Relaxed structures from a DFT study of an O vacancy near the interface of amorphous HfO2 on amorphous In2O3

They can include metastable forms and reference structures, such as a clean host or a free molecule. Learned potentials proposed many of the starting structures, and made any amorphous part.

A reaction's end (H2Hf40In52O157), relaxed in r2SCAN:
251
Lattice="11 0 0 0 11 0 0 0 26.2338" pbc="T T T"
O 7.784 3.706 0
O 10.876 9.517 0.004
O 9.52 7.165 0.243
Hf 7.71 8.172 0.183
Hf 5.667 5.452 0.327
O 5.836 9.483 0.262
O 10.989 4.607 0.429
In 1.847 5.704 0.487
O 3.963 6.425 0.506
In 9.815 0.257 0.638
O 1.041 0.841 0.591
O 7.707 0.928 0.755
O 2.704 3.697 0.995
O 2.797 9.668 1.12
In 5.704 0.352 1.404
In 0.748 2.929 1.43
In 4.324 8.275 1.39
O 3.754 1.286 1.603
O 6.55 7.171 1.631
O 8.669 9.379 1.627
O 9.88 2.015 1.918
In 10.737 8.307 1.866
O 1.522 7.194 2.042
In 7.889 2.873 2.068
O 5.596 4.577 2.11
In 2.108 0.138 2.462
O 6.085 1.993 2.685
In 4.191 3.054 2.712
O 0.981 4.709 2.939
O 0.22 10.119 3.057
O 8.189 4.683 3.172
O 5.597 10.131 3.195
O 1.331 1.931 3.301
In 7.47 9.173 3.268
O 4.294 7.423 3.372
In 6.367 5.973 3.473
In 10.126 5.314 3.61
O 9.964 7.421 3.667
In 2.364 6.391 3.753
In 10.257 1.446 3.943
O 8.226 1.982 4.125
O 3.5 4.487 4.167
O 7.072 7.613 4.483
O 2.69 10.518 4.484
In 6.33 0.903 4.613
O 4.334 1.97 4.664
In 1.585 3.558 4.671
In 4.256 8.989 4.837
O 10.412 3.426 4.856
O 7.924 10.391 4.887
In 0.81 9.56 5.036
O 2.249 7.996 5.235
In 8.202 3.649 5.441
O 6.359 5.012 5.424
O 1.304 5.556 5.566
In 8.884 7.539 5.554
O 10.703 0.424 5.673
O 9.219 5.523 5.702
In 4.779 3.66 5.844
In 3.228 0.796 6.137
O 5.11 10.611 6.106
O 6.679 2.384 6.262
O 1.851 2.474 6.422
O 10.354 8.815 6.439
In 8.991 10.505 6.636
O 4.59 7.862 6.651
In 10.792 4.879 6.924
In 2.621 6.68 6.966
O 4.12 5.131 7.23
In 5.965 6.272 7.207
O 7.591 7.843 7.167
In 0.314 1.542 7.506
O 4.213 2.261 7.493
O 9.748 3.094 7.549
O 1.858 10.785 7.538
In 5.742 9.279 7.897
In 6.038 1.38 7.975
O 7.397 10.749 8.003
O 1.516 4.873 8.15
O 10.12 0.045 8.373
O 1.521 7.527 8.494
In 0.382 9.241 8.53
In 2.972 3.53 8.576
O 7.197 5.016 8.566
O 9.901 5.911 8.6
O 4.654 10.84 8.934
In 8.236 7.135 9.051
O 5.934 7.516 9.063
O 1.497 2.029 9.344
In 8.98 3.931 9.344
In 2.663 0.223 9.538
O 9.56 8.79 9.606
In 0.805 5.899 9.8
O 6.453 2.134 9.851
In 8.587 10.736 9.956
O 4.068 4.19 10.151
In 6.066 4.279 10.209
O 1.359 9.86 10.363
O 10.637 4.236 10.516
O 9.312 1.676 10.636
O 6.676 9.822 10.555
In 5.484 0.505 10.905
In 0.295 2.382 11.085
O 7.983 7.168 11.122
In 5.771 7.889 11.144
O 7.906 4.117 11.211
O 3.637 7.442 11.22
O 3.536 1.006 11.318
O 1.865 4.773 11.549
O 0.419 7.061 11.475
In 9.71 8.277 11.717
O 5.839 5.791 11.755
In 1.989 8.524 11.855
In 3.76 5.436 11.958
O 8.935 10.234 12.088
In 8.014 2.341 12.259
O 6.586 0.896 12.585
O 1.038 1.432 12.826
H 10.629 3.318 12.831
In 0.236 5.192 12.779
In 7.799 5.796 12.773
In 3.07 2.219 12.984
O 4.469 3.679 13.12
H 9.449 5.048 13.106
O 5.849 8.628 13.154
O 0.303 9.11 13.201
O 9.196 7.375 13.527
O 3.142 9.058 13.522
In 7.243 10.102 13.464
In 10.29 10.876 13.561
O 9.269 1.701 13.892
O 7.153 3.469 13.99
O 1.61 3.892 14.219
O 4.032 6.095 14.161
O 0.75 6.384 14.517
O 3.623 1.02 14.594
O 6.832 5.976 14.636
Hf 0.181 2.585 14.661
Hf 4.507 8.119 14.712
In 2.19 10.435 14.717
Hf 5.405 4.385 14.778
O 8.938 9.625 14.871
Hf 10.453 7.891 14.96
O 6.933 0.466 15.229
O 0.484 0.556 15.209
Hf 7.937 2.346 15.52
O 9.732 3.745 15.531
Hf 2.403 5.529 15.459
O 1.099 8.882 15.709
O 6.189 8.47 15.784
O 3.584 3.939 15.926
O 3.829 9.794 16.045
Hf 4.909 0.684 16.171
O 5.899 2.732 16.202
O 9.307 6.621 16.255
O 3.279 7.235 16.255
Hf 7.19 6.934 16.444
O 9.179 1.098 16.565
O 0.906 2.511 16.618
O 5.677 5.5 16.721
Hf 8.169 10.328 16.66
Hf 9.447 4.801 17.218
O 1.687 5.137 17.313
Hf 2.282 8.631 17.314
O 10.162 9.877 17.267
O 8.035 3.379 17.364
Hf 0.093 0.782 17.471
O 6.166 10.718 17.47
O 3.696 1.278 17.622
Hf 2.571 3.192 17.632
O 7.985 8.498 17.734
O 1.654 10.522 17.841
Hf 6.239 4.11 17.964
O 0.671 7.569 18.104
O 7.691 5.712 18.223
O 4.402 3.552 18.538
O 10.595 4.518 18.776
Hf 10.021 8.662 18.866
O 8.308 10.633 18.86
O 1.498 1.728 18.98
O 10.073 1.632 19.084
O 3.206 9.091 19.16
Hf 6.523 9.754 19.15
Hf 1.201 5.894 19.326
O 5.861 7.876 19.314
Hf 2.941 0.223 19.359
O 2.118 3.966 19.604
O 3.144 6.306 19.557
O 9.045 7.261 19.93
O 4.951 10.798 19.936
Hf 0.233 3.001 20.132
O 6.154 4.532 20.065
Hf 7.159 6.459 20.188
O 10.465 9.99 20.282
Hf 8.911 0.697 20.464
Hf 4.095 3.748 20.505
Hf 4.023 7.724 20.465
O 7.185 1.879 20.64
O 0.481 7.526 20.589
O 3.678 1.788 20.779
O 7.137 10.298 21.113
O 0.288 4.994 21.166
O 1.938 10.81 21.199
O 8.429 5.201 21.305
O 9.569 2.577 21.375
O 5.485 6.721 21.472
Hf 5.61 0.855 21.56
Hf 0.855 9.169 21.73
Hf 9.896 6.598 21.827
Hf 7.447 3.567 21.856
O 1.087 2.541 21.989
O 3.183 4.773 21.975
O 7.798 7.659 22.011
O 2.785 8.129 22.003
O 5.36 2.938 22.164
O 9.299 0.198 22.414
O 10.018 8.589 22.639
O 4.248 10.995 22.75
Hf 2.452 1.121 22.822
Hf 8.044 9.615 22.889
Hf 1.31 4.507 23
O 6.452 4.854 23.208
O 0.685 6.542 23.164
Hf 10.217 1.858 23.308
Hf 6.448 6.874 23.348
O 6.775 0.395 23.562
O 8.194 2.856 23.553
Hf 4.433 4.442 23.605
O 6.161 8.898 23.659
O 0.793 0.662 23.81
O 2.992 2.864 23.818
O 1.173 9.103 23.808
O 9.262 6.327 23.892
O 4.527 6.494 23.902
O 10.755 3.731 24.011
Hf 2.623 7.366 23.965
O 2.486 5.275 24.51
Hf 5.021 10.357 24.546
Hf 10.481 7.924 24.668
O 8.598 9.067 24.804
O 3.115 0.465 24.881
O 3.533 8.947 24.907
O 9.353 1.21 25.06
Hf 7.413 1.825 25.119
In 9.398 4.816 25.353
O 6.89 6.599 25.38
O 4.985 3.902 25.49
O 5.465 1.164 25.618
O 1.295 7.426 25.59
Hf 1.791 10.101 25.578
In 3.534 2.275 25.879

A reaction's end (H2Hf40In52O157), relaxed in r2SCAN:
251
Lattice="11 0 0 0 11 0 0 0 26.2338" pbc="T T T"
O 9.525 7.137 0.217
Hf 7.706 8.166 0.185
O 5.891 9.478 0.159
Hf 5.61 5.491 0.335
O 0.02 4.608 0.417
In 1.856 5.722 0.519
O 3.944 6.493 0.53
In 9.837 0.254 0.648
O 1.053 0.827 0.578
O 7.722 0.903 0.747
O 2.719 3.701 0.996
O 2.813 9.646 1.104
In 5.714 0.33 1.37
In 0.762 2.933 1.436
In 4.405 8.326 1.496
O 3.765 1.274 1.584
O 6.516 7.176 1.616
O 8.667 9.347 1.624
O 9.887 2.028 1.904
In 10.731 8.305 1.874
In 7.888 2.881 2.062
O 5.613 4.553 2.089
O 1.501 7.186 2.066
In 2.114 0.126 2.449
O 6.095 1.94 2.677
In 4.199 3.037 2.713
O 0.972 4.695 2.961
O 5.464 9.889 2.973
O 0.206 10.132 3.037
O 8.175 4.693 3.203
O 1.337 1.926 3.3
In 7.443 9.186 3.267
O 4.305 7.305 3.421
In 6.281 5.996 3.486
In 10.126 5.323 3.634
O 9.985 7.421 3.683
In 2.345 6.366 3.772
In 10.26 1.458 3.939
O 8.235 2.012 4.103
O 3.499 4.459 4.178
O 7.08 7.614 4.476
O 2.691 10.508 4.459
In 6.363 0.974 4.646
O 4.375 1.966 4.668
In 1.581 3.545 4.691
In 4.231 8.953 4.812
O 10.407 3.426 4.919
O 7.862 10.426 4.877
In 0.802 9.562 5.026
O 2.237 7.992 5.226
In 8.171 3.717 5.371
O 6.33 5.037 5.432
In 8.887 7.551 5.549
O 1.322 5.534 5.62
O 10.688 0.428 5.672
O 9.224 5.539 5.764
In 4.761 3.675 5.859
O 5.124 10.58 6.043
In 3.251 0.782 6.112
O 6.72 2.432 6.275
O 1.895 2.465 6.431
O 10.351 8.825 6.459
O 4.586 7.836 6.644
In 8.981 10.509 6.634
In 10.79 4.871 6.974
In 2.633 6.694 6.968
In 5.989 6.284 7.215
O 7.603 7.848 7.176
O 4.132 5.126 7.305
In 0.326 1.544 7.489
O 4.256 2.239 7.503
O 1.867 10.768 7.51
O 9.853 3.116 7.749
In 5.745 9.296 7.788
In 6.112 1.427 7.987
O 7.406 10.742 8.065
O 1.492 4.829 8.236
O 10.129 0.055 8.388
O 1.538 7.538 8.503
In 0.368 9.239 8.521
In 3.017 3.537 8.568
O 7.244 5.088 8.637
O 9.927 5.888 8.761
O 4.706 10.84 8.94
In 8.232 7.173 9.093
O 5.978 7.619 9.085
O 1.536 2.034 9.332
In 2.679 0.202 9.463
In 9.043 3.989 9.491
O 9.55 8.809 9.655
In 0.858 5.937 9.831
O 6.526 2.184 9.883
In 8.616 10.769 9.961
O 4.075 4.051 10.245
In 6.063 4.31 10.18
O 1.32 9.935 10.368
O 9.307 1.751 10.671
In 5.443 0.598 10.856
O 6.678 9.914 10.869
In 0.331 2.391 10.992
O 10.561 4.326 10.975
In 5.711 7.961 11.134
O 7.957 7.293 11.22
O 3.637 7.476 11.22
O 3.468 0.875 11.342
O 7.883 4.205 11.341
O 0.514 7.219 11.411
O 1.9 4.887 11.549
O 5.811 5.838 11.699
In 9.739 8.289 11.761
In 2.044 8.642 11.82
In 3.789 5.456 11.97
O 8.94 10.27 12.133
In 7.941 2.344 12.25
O 6.407 1.051 12.628
In 7.695 5.857 12.744
In 0.371 5.512 12.803
O 0.996 1.785 12.87
In 3.127 2.157 12.926
H 9.633 4.12 12.974
O 4.431 3.684 13.159
O 5.841 8.532 13.222
In 7.08 10.162 13.231
O 0.205 9.087 13.273
O 9.605 6.739 13.369
O 3.121 9.052 13.555
H 9.517 4.233 13.716
In 10.157 10.839 13.711
O 9.319 1.783 13.857
O 7.156 3.461 14.046
O 4.079 6.074 14.217
O 1.321 4.095 14.261
O 0.975 6.576 14.546
O 3.615 1.004 14.594
O 6.881 5.962 14.64
Hf 0.179 2.582 14.751
Hf 5.4 4.345 14.808
Hf 4.5 8.095 14.756
O 8.891 9.353 14.824
In 2.206 10.411 14.78
Hf 10.527 7.892 15.008
O 6.974 0.387 15.156
O 0.498 0.514 15.185
Hf 7.92 2.295 15.544
Hf 2.435 5.526 15.519
O 9.685 3.707 15.596
O 1.104 8.87 15.776
O 3.545 3.859 15.893
O 6.145 8.405 15.869
O 3.826 9.775 16.08
Hf 4.906 0.663 16.177
O 5.891 2.66 16.213
O 9.336 6.579 16.259
O 3.302 7.212 16.327
O 9.202 1 16.476
Hf 7.197 6.889 16.46
O 0.918 2.435 16.622
Hf 8.152 10.224 16.598
O 5.691 5.423 16.713
O 10.155 9.805 17.218
Hf 9.413 4.775 17.278
O 1.704 5.088 17.343
O 8.026 3.293 17.412
Hf 2.298 8.591 17.388
O 6.2 10.705 17.432
Hf 0.076 0.712 17.497
O 3.69 1.24 17.618
Hf 2.575 3.149 17.663
O 7.985 8.445 17.724
O 1.644 10.482 17.879
Hf 6.245 4.053 17.996
O 0.674 7.53 18.116
O 7.686 5.665 18.226
O 4.4 3.515 18.54
O 10.605 4.484 18.784
O 8.33 10.586 18.819
Hf 10.013 8.628 18.864
O 1.5 1.705 18.98
O 10.07 1.606 19.057
Hf 6.529 9.736 19.133
O 3.228 9.08 19.193
O 5.872 7.86 19.327
Hf 2.95 0.202 19.393
Hf 1.207 5.862 19.36
O 3.144 6.307 19.542
O 2.13 3.937 19.622
O 9.047 7.226 19.913
O 4.976 10.801 19.911
Hf 0.239 2.967 20.147
O 6.146 4.509 20.065
Hf 7.157 6.439 20.217
O 10.475 9.968 20.253
Hf 8.906 0.665 20.445
Hf 4.101 3.715 20.524
Hf 4.037 7.692 20.493
O 7.189 1.857 20.613
O 0.482 7.494 20.597
O 3.672 1.761 20.782
O 7.163 10.27 21.074
O 0.298 4.961 21.168
O 1.933 10.787 21.197
O 8.443 5.16 21.283
O 9.577 2.537 21.355
O 5.489 6.689 21.484
Hf 5.63 0.824 21.572
Hf 0.857 9.143 21.735
Hf 9.898 6.566 21.837
Hf 7.456 3.533 21.852
O 1.095 2.517 21.989
O 3.196 4.759 21.972
O 7.805 7.615 21.992
O 2.779 8.095 22.003
O 5.368 2.901 22.16
O 9.306 0.166 22.386
O 10.016 8.563 22.622
O 4.242 10.965 22.722
Hf 2.462 1.098 22.834
Hf 8.045 9.59 22.875
Hf 1.317 4.478 23.021
O 6.46 4.827 23.184
O 0.674 6.506 23.176
Hf 10.218 1.826 23.307
Hf 6.479 6.845 23.374
O 6.773 0.365 23.512
O 8.199 2.807 23.529
Hf 4.443 4.427 23.614
O 6.151 8.872 23.589
O 0.795 0.635 23.8
O 2.99 2.854 23.814
O 1.17 9.078 23.797
O 9.24 6.306 23.872
O 4.553 6.471 23.927
O 10.749 3.705 24.004
Hf 2.632 7.346 23.977
O 2.501 5.261 24.508
Hf 5.032 10.325 24.531
Hf 10.482 7.909 24.667
O 8.583 9.026 24.776
O 3.124 0.449 24.869
O 3.536 8.94 24.866
O 9.357 1.156 25.038
Hf 7.43 1.81 25.127
In 9.415 4.827 25.373
O 6.903 6.564 25.389
O 4.988 3.907 25.494
O 5.479 1.157 25.585
O 1.304 7.422 25.585
Hf 1.803 10.075 25.585
In 3.54 2.263 25.881
O 7.836 3.649 26.21
O 10.872 9.501 26.217

A reaction's end (H2Hf40In52O157), relaxed in r2SCAN:
251
Lattice="11 0 0 0 11 0 0 0 26.2338" pbc="T T T"
O 10.895 9.522 0.019
O 9.525 7.173 0.242
Hf 7.719 8.205 0.193
O 5.87 9.514 0.226
Hf 5.578 5.529 0.332
O 0.019 4.623 0.414
In 9.849 0.273 0.616
O 1.079 0.848 0.583
In 1.831 5.758 0.573
O 3.916 6.529 0.568
O 7.739 0.921 0.742
O 2.731 3.728 0.999
O 2.84 9.679 1.13
In 5.738 0.38 1.38
In 0.777 2.952 1.43
In 4.41 8.351 1.519
O 3.783 1.304 1.588
O 8.687 9.374 1.649
O 6.528 7.266 1.684
O 9.918 2.024 1.883
In 10.715 8.346 1.915
In 7.933 2.889 2.049
O 5.587 4.642 2.103
O 1.494 7.254 2.118
In 2.144 0.155 2.46
O 6.102 2.039 2.647
In 4.191 3.1 2.691
O 1.003 4.748 2.918
O 8.229 4.723 3.09
O 5.619 10.102 3.127
O 0.228 10.17 3.086
O 1.373 1.952 3.294
In 7.491 9.127 3.299
In 6.454 5.963 3.484
O 4.295 7.471 3.467
In 10.146 5.336 3.629
O 9.941 7.447 3.716
In 2.375 6.441 3.812
In 10.292 1.422 3.9
O 8.258 1.981 4.077
O 3.5 4.533 4.175
In 6.338 0.923 4.542
O 2.716 10.512 4.472
O 4.314 2.019 4.607
O 7.104 7.595 4.561
In 1.585 3.596 4.669
O 10.431 3.413 4.787
In 4.295 9.015 4.947
O 7.926 10.411 4.864
In 0.844 9.582 5.066
O 2.28 8.021 5.336
O 6.399 4.996 5.423
In 8.277 3.576 5.485
O 1.272 5.574 5.582
O 10.719 0.438 5.662
O 9.224 5.475 5.699
In 8.918 7.498 5.659
In 4.795 3.681 5.811
In 3.22 0.843 6.082
O 5.141 10.74 6.054
O 6.68 2.375 6.193
O 1.837 2.515 6.433
O 10.371 8.836 6.45
In 9.007 10.521 6.599
O 4.667 7.928 6.756
In 10.769 4.863 6.998
In 2.626 6.674 7.026
O 4.155 5.14 7.234
In 6.005 6.257 7.174
O 7.599 7.798 7.274
O 4.218 2.281 7.447
O 9.665 3.018 7.427
In 0.332 1.51 7.499
O 1.863 10.804 7.486
In 5.989 1.25 7.793
O 7.435 10.709 7.985
O 1.558 4.915 8.149
In 5.865 9.159 8.134
O 10.139 0.006 8.367
O 10.116 6.338 8.35
In 2.965 3.515 8.536
In 0.33 9.132 8.538
O 7.314 4.937 8.562
O 1.687 7.586 8.617
O 4.643 10.808 8.858
In 8.291 6.953 9.112
O 5.923 7.275 9.148
O 1.513 2.031 9.347
In 8.73 3.356 9.33
In 2.631 0.177 9.484
O 6.581 2.144 9.62
O 9.544 8.754 9.678
In 0.716 5.927 9.761
In 8.621 10.684 9.93
O 10.459 4.214 10.068
O 4.048 4.06 10.191
In 6.041 4.34 10.156
O 6.625 9.696 10.365
O 1.33 9.847 10.36
O 9.301 1.642 10.636
In 5.565 0.486 10.729
In 0.389 2.672 11.084
O 3.613 0.875 11.236
O 7.827 4.035 11.235
O 7.972 7.101 11.179
In 5.732 7.777 11.186
O 3.58 7.332 11.288
O 1.68 4.65 11.505
O 0.409 7.041 11.5
O 5.777 5.705 11.806
In 9.678 8.257 11.771
In 1.977 8.527 11.844
In 3.655 5.319 11.946
O 8.863 10.218 12.087
In 7.997 2.302 12.304
O 6.545 0.851 12.482
H 10.583 3.341 12.699
O 1.092 1.514 12.817
In 7.784 5.708 12.785
In 3.172 2.026 12.885
In 0.211 5.346 12.909
O 4.356 3.641 13.149
H 9.446 4.947 13.054
O 5.825 8.616 13.129
O 0.288 9.138 13.204
O 3.129 9.063 13.519
In 7.192 10.102 13.482
In 10.29 10.909 13.49
O 9.283 7.284 13.564
O 9.272 1.709 13.897
O 7.1 3.424 14.003
O 4.012 6.077 14.177
O 1.455 4.05 14.271
O 3.649 0.977 14.592
Hf 0.181 2.601 14.648
O 6.832 5.936 14.637
O 0.785 6.513 14.584
Hf 4.479 8.109 14.71
In 2.18 10.428 14.737
Hf 5.356 4.366 14.785
O 8.909 9.615 14.831
Hf 10.429 7.973 15.041
O 6.916 0.464 15.199
O 0.464 0.552 15.179
O 9.697 3.73 15.541
Hf 2.389 5.553 15.502
Hf 7.925 2.348 15.551
O 6.188 8.462 15.741
O 1.129 8.899 15.736
O 3.546 3.922 15.921
O 3.832 9.79 16.065
Hf 4.9 0.668 16.194
O 5.885 2.723 16.223
O 9.295 6.624 16.278
O 3.296 7.245 16.285
Hf 7.171 6.92 16.436
O 9.155 1.071 16.573
O 0.902 2.489 16.594
Hf 8.154 10.302 16.637
O 5.654 5.485 16.713
Hf 9.43 4.802 17.235
O 10.151 9.813 17.189
O 1.682 5.133 17.345
O 8.023 3.368 17.391
Hf 2.285 8.626 17.354
Hf 0.083 0.768 17.453
O 6.196 10.735 17.474
O 3.682 1.27 17.627
Hf 2.556 3.187 17.647
O 7.94 8.484 17.711
O 1.631 10.513 17.869
Hf 6.222 4.107 17.972
O 0.663 7.575 18.122
O 7.67 5.71 18.22
O 4.386 3.551 18.541
O 10.587 4.515 18.782
Hf 9.995 8.681 18.868
O 8.36 10.56 18.859
O 1.494 1.736 18.967
O 10.077 1.62 19.067
O 3.208 9.098 19.19
Hf 6.532 9.745 19.153
O 5.853 7.879 19.333
Hf 2.938 0.224 19.38
Hf 1.193 5.898 19.353
O 2.114 3.968 19.622
O 3.136 6.321 19.565
O 9.041 7.266 19.918
O 4.963 10.808 19.924
Hf 0.233 2.998 20.134
O 6.14 4.538 20.067
Hf 7.154 6.461 20.203
O 10.485 9.992 20.277
Hf 8.918 0.69 20.456
Hf 4.09 3.745 20.516
Hf 4.025 7.719 20.496
O 7.192 1.873 20.618
O 0.482 7.52 20.618
O 3.67 1.785 20.784
O 7.151 10.294 21.098
O 0.288 4.996 21.175
O 1.941 10.809 21.206
O 8.43 5.2 21.299
O 9.575 2.571 21.355
O 5.492 6.725 21.502
Hf 5.621 0.849 21.562
Hf 0.86 9.168 21.748
Hf 7.45 3.559 21.845
Hf 9.892 6.603 21.84
O 1.093 2.546 21.992
O 3.194 4.784 21.982
O 7.807 7.657 22.004
O 2.782 8.114 22.027
O 5.367 2.931 22.158
O 9.309 0.196 22.396
O 10.021 8.594 22.646
O 4.253 10.988 22.738
Hf 2.464 1.123 22.829
Hf 8.049 9.619 22.89
Hf 1.313 4.514 23.018
O 6.465 4.843 23.21
O 0.658 6.532 23.203
Hf 10.229 1.859 23.293
Hf 6.495 6.859 23.379
O 6.781 0.383 23.533
O 8.201 2.829 23.52
Hf 4.442 4.449 23.616
O 6.176 8.886 23.653
O 0.801 0.659 23.797
O 3.001 2.871 23.824
O 1.176 9.097 23.824
O 9.215 6.344 23.892
O 10.748 3.735 24.005
O 4.567 6.489 23.963
Hf 2.639 7.364 23.998
O 2.501 5.284 24.511
Hf 5.038 10.355 24.542
Hf 10.489 7.931 24.684
O 8.608 9.083 24.808
O 3.13 0.467 24.878
O 3.548 8.958 24.89
O 9.372 1.191 25.032
Hf 7.441 1.831 25.114
In 9.413 4.84 25.364
O 6.891 6.609 25.43
O 4.981 3.94 25.512
O 5.487 1.187 25.59
O 1.309 7.439 25.613
Hf 1.822 10.092 25.599
In 3.546 2.281 25.88
O 7.849 3.66 26.201

A reaction's end (Hf40In52O157), relaxed in r2SCAN:
249
Lattice="11 0 0 0 11 0 0 0 26.2338" pbc="T T T"
O 9.526 7.144 0.213
Hf 7.706 8.171 0.172
O 5.892 9.482 0.159
Hf 5.617 5.484 0.324
O 0.017 4.609 0.405
In 1.857 5.719 0.491
O 3.949 6.485 0.532
In 9.838 0.256 0.646
O 1.051 0.828 0.578
O 7.72 0.912 0.747
O 2.714 3.697 0.99
O 2.812 9.641 1.105
In 5.715 0.329 1.368
In 0.755 2.933 1.427
In 4.41 8.324 1.487
O 3.764 1.27 1.58
O 6.518 7.182 1.614
O 8.661 9.352 1.616
O 9.883 2.028 1.911
In 10.721 8.299 1.857
O 1.487 7.173 2.048
In 7.882 2.876 2.055
O 5.619 4.547 2.081
In 2.112 0.123 2.446
O 6.093 1.933 2.687
In 4.203 3.032 2.699
O 0.953 4.685 2.952
O 5.462 9.891 2.978
O 0.198 10.131 3.016
O 8.169 4.688 3.193
O 1.328 1.92 3.296
In 7.44 9.175 3.259
O 4.302 7.306 3.418
In 6.273 5.997 3.478
In 10.114 5.336 3.62
In 2.345 6.357 3.744
O 9.977 7.438 3.687
In 10.255 1.465 3.948
O 8.23 2.011 4.113
O 3.499 4.453 4.152
O 7.072 7.611 4.477
O 2.668 10.511 4.473
In 6.35 0.964 4.657
O 4.357 1.955 4.666
In 1.592 3.536 4.668
In 4.222 8.958 4.812
O 10.413 3.43 4.936
O 7.849 10.421 4.872
In 0.769 9.542 4.992
O 2.223 7.989 5.193
In 8.139 3.718 5.36
O 6.314 5.035 5.426
O 1.32 5.527 5.595
In 8.866 7.55 5.568
O 10.686 0.428 5.68
O 9.205 5.535 5.728
In 4.759 3.659 5.847
In 3.238 0.783 6.128
O 5.104 10.576 6.061
O 6.705 2.418 6.29
O 1.885 2.488 6.439
O 10.329 8.838 6.447
In 8.961 10.522 6.63
O 4.564 7.844 6.656
In 10.774 4.799 6.893
In 2.617 6.701 6.923
O 4.084 5.126 7.242
In 5.95 6.276 7.226
O 7.561 7.854 7.186
In 0.326 1.539 7.508
O 4.246 2.244 7.511
O 1.867 10.805 7.563
O 9.833 3.085 7.731
In 5.723 9.302 7.824
In 6.094 1.435 8.033
O 7.4 10.75 8.074
O 1.427 4.853 8.242
O 10.109 0.047 8.398
O 1.518 7.588 8.43
In 2.981 3.567 8.519
In 0.391 9.304 8.504
O 7.2 5.077 8.628
O 9.824 5.87 8.642
O 4.707 10.852 8.992
In 8.177 7.17 9.102
O 5.94 7.613 9.115
O 1.54 2.064 9.322
In 2.689 0.245 9.532
In 9.038 3.946 9.475
In 0.654 6.086 9.661
O 9.618 8.732 9.661
O 6.482 2.196 9.933
In 8.632 10.751 9.975
O 4.044 4.261 10.123
In 6.057 4.317 10.209
O 1.371 9.891 10.39
O 9.402 1.824 10.659
In 5.449 0.571 10.948
O 10.613 4.487 10.925
O 6.701 9.887 10.856
In 0.46 2.574 11.026
O 7.971 7.255 11.237
In 5.721 7.911 11.184
O 7.93 4.205 11.309
O 3.619 7.364 11.29
O 3.477 0.996 11.371
O 0.663 7.04 11.462
O 5.815 5.801 11.749
In 9.791 8.187 11.747
O 2.003 4.112 11.931
In 2.069 8.599 11.862
In 3.743 5.358 11.96
O 9.024 10.232 12.064
In 8.001 2.362 12.235
O 6.548 0.998 12.636
In 0.396 5.35 12.818
In 7.728 5.773 12.774
O 0.847 1.649 12.889
In 3.012 2.325 12.943
O 4.558 3.66 13.138
O 5.84 8.582 13.22
O 0.207 9.034 13.204
O 9.642 6.618 13.341
In 7.22 10.116 13.276
In 10.397 10.969 13.411
O 3.128 9.101 13.566
O 9.302 1.788 13.854
O 7.22 3.553 14.019
O 4.047 6.074 14.201
O 1.259 4.04 14.399
O 0.995 6.563 14.482
O 3.58 1.096 14.588
O 6.848 6.033 14.631
Hf 4.51 8.108 14.744
Hf 0.106 2.541 14.825
Hf 5.412 4.386 14.788
O 8.866 9.331 14.77
In 2.235 10.465 14.82
Hf 10.532 7.902 14.961
O 6.975 0.414 15.162
O 0.463 0.468 15.196
Hf 7.914 2.321 15.515
Hf 2.429 5.55 15.529
O 9.654 3.743 15.562
O 1.112 8.846 15.738
O 3.54 3.884 15.884
O 6.134 8.436 15.876
Hf 4.915 0.693 16.145
O 3.855 9.808 16.059
O 5.892 2.7 16.167
O 9.345 6.605 16.244
O 3.312 7.233 16.328
O 9.206 1.04 16.478
Hf 7.198 6.919 16.451
Hf 8.175 10.247 16.55
O 0.886 2.414 16.673
O 5.691 5.461 16.715
O 10.159 9.796 17.175
Hf 9.414 4.795 17.259
O 8.02 3.317 17.393
O 1.702 5.102 17.351
Hf 2.274 8.588 17.38
O 6.224 10.753 17.427
Hf 0.06 0.695 17.514
O 3.701 1.258 17.605
Hf 2.577 3.151 17.65
O 7.978 8.474 17.711
O 1.669 10.496 17.828
Hf 6.245 4.079 17.979
O 0.665 7.544 18.122
O 7.695 5.687 18.216
O 4.4 3.533 18.524
O 10.599 4.494 18.777
Hf 9.984 8.649 18.842
O 8.37 10.573 18.815
O 1.501 1.688 19
O 10.062 1.62 19.062
Hf 6.549 9.747 19.1
O 3.207 9.078 19.184
O 5.876 7.874 19.317
Hf 2.957 0.203 19.372
Hf 1.206 5.864 19.358
O 3.147 6.303 19.549
O 2.128 3.934 19.612
O 9.047 7.243 19.909
O 4.977 10.787 19.898
Hf 0.239 2.97 20.139
O 6.149 4.52 20.052
Hf 7.158 6.449 20.205
O 10.503 9.975 20.226
Hf 8.905 0.674 20.445
Hf 4.103 3.725 20.508
Hf 4.043 7.701 20.477
O 7.192 1.864 20.605
O 0.491 7.483 20.606
O 3.692 1.764 20.759
O 7.168 10.28 21.059
O 0.299 4.959 21.166
O 1.951 10.788 21.193
O 8.442 5.169 21.276
O 9.576 2.545 21.358
Hf 5.625 0.829 21.547
O 5.491 6.693 21.475
Hf 0.865 9.145 21.718
Hf 7.459 3.54 21.845
Hf 9.901 6.571 21.827
O 1.096 2.516 21.985
O 3.194 4.755 21.968
O 7.805 7.623 21.987
O 2.79 8.099 21.995
O 5.37 2.91 22.147
O 9.314 0.166 22.378
O 10.021 8.568 22.61
O 4.25 10.978 22.718
Hf 2.459 1.097 22.826
Hf 8.044 9.595 22.864
Hf 1.318 4.478 23.013
O 6.464 4.83 23.183
O 0.674 6.505 23.177
Hf 10.221 1.828 23.302
Hf 6.478 6.848 23.362
O 6.781 0.366 23.512
O 8.199 2.813 23.527
Hf 4.446 4.425 23.603
O 6.152 8.875 23.585
O 0.797 0.638 23.799
O 2.993 2.852 23.809
O 1.174 9.082 23.784
O 9.241 6.31 23.867
O 4.553 6.47 23.918
O 10.751 3.704 24
Hf 2.636 7.349 23.963
O 2.501 5.263 24.504
Hf 5.034 10.331 24.523
Hf 10.485 7.912 24.654
O 8.586 9.029 24.766
O 3.123 0.445 24.866
O 3.541 8.939 24.862
O 9.358 1.16 25.037
Hf 7.43 1.809 25.116
In 9.411 4.823 25.358
O 6.901 6.57 25.382
O 4.985 3.906 25.487
O 5.478 1.158 25.583
O 1.31 7.435 25.577
Hf 1.805 10.067 25.578
In 3.537 2.26 25.872
O 7.829 3.656 26.205
O 10.871 9.505 26.208
